Relaxed surfaces of TaAlZn2 (P4/mmm)

Miller indices refer to the conventional cell with roughly a = 3.9 Å, c = 4.0 Å. A slab's termination, or an adsorbate's site, needn't be the most stable one. Unless it was free, the lattice is the bulk crystal's, which may come from another functional.

A (111) slab (4 Al, 4 Ta and 8 Zn atoms), relaxed in RPBE:
16
Lattice="5.59 0 0 2.795 4.8911 0 0 0 21.7811" pbc="T T F"
Al 2.795 0.012 7.248
Zn 1.422 2.409 7.223
Zn 4.168 2.409 7.223
Ta 2.795 4.862 7.633
Zn 1.425 0.844 9.748
Zn 4.165 0.844 9.748
Al 2.795 3.229 9.75
Ta 5.59 3.271 9.718
Al 5.59 1.761 12.031
Zn 4.22 4.147 12.034
Zn 6.96 4.147 12.034
Ta 2.795 1.719 12.063
Ta 5.59 0.129 14.148
Al 2.795 0.088 14.533
Zn 4.217 2.582 14.558
Zn 6.963 2.582 14.558

A (111) slab with CO added as an adsorbate (4 Al, 1 C, 1 O, 4 Ta and 8 Zn atoms), relaxed in RPBE with the first 8 atoms held:
18
Lattice="5.59 0 0 2.795 4.8911 0 0 0 21.7811" pbc="T T F"
Al 2.795 0.012 5.998
Zn 1.422 2.409 5.973
Zn 4.168 2.409 5.973
Ta 2.795 4.862 6.383
Zn 1.425 0.844 8.498
Zn 4.165 0.844 8.498
Al 2.795 3.229 8.5
Ta 5.59 3.271 8.468
Ta 2.795 1.71 10.839
Al 5.59 1.749 10.772
Zn 4.223 4.138 10.761
Zn 6.957 4.138 10.761
Ta 5.59 0.111 12.932
Al 2.795 0.05 13.241
Zn 4.211 2.574 13.279
Zn 6.969 2.573 13.279
C 5.586 0.221 15.022
O 5.584 0.268 16.188
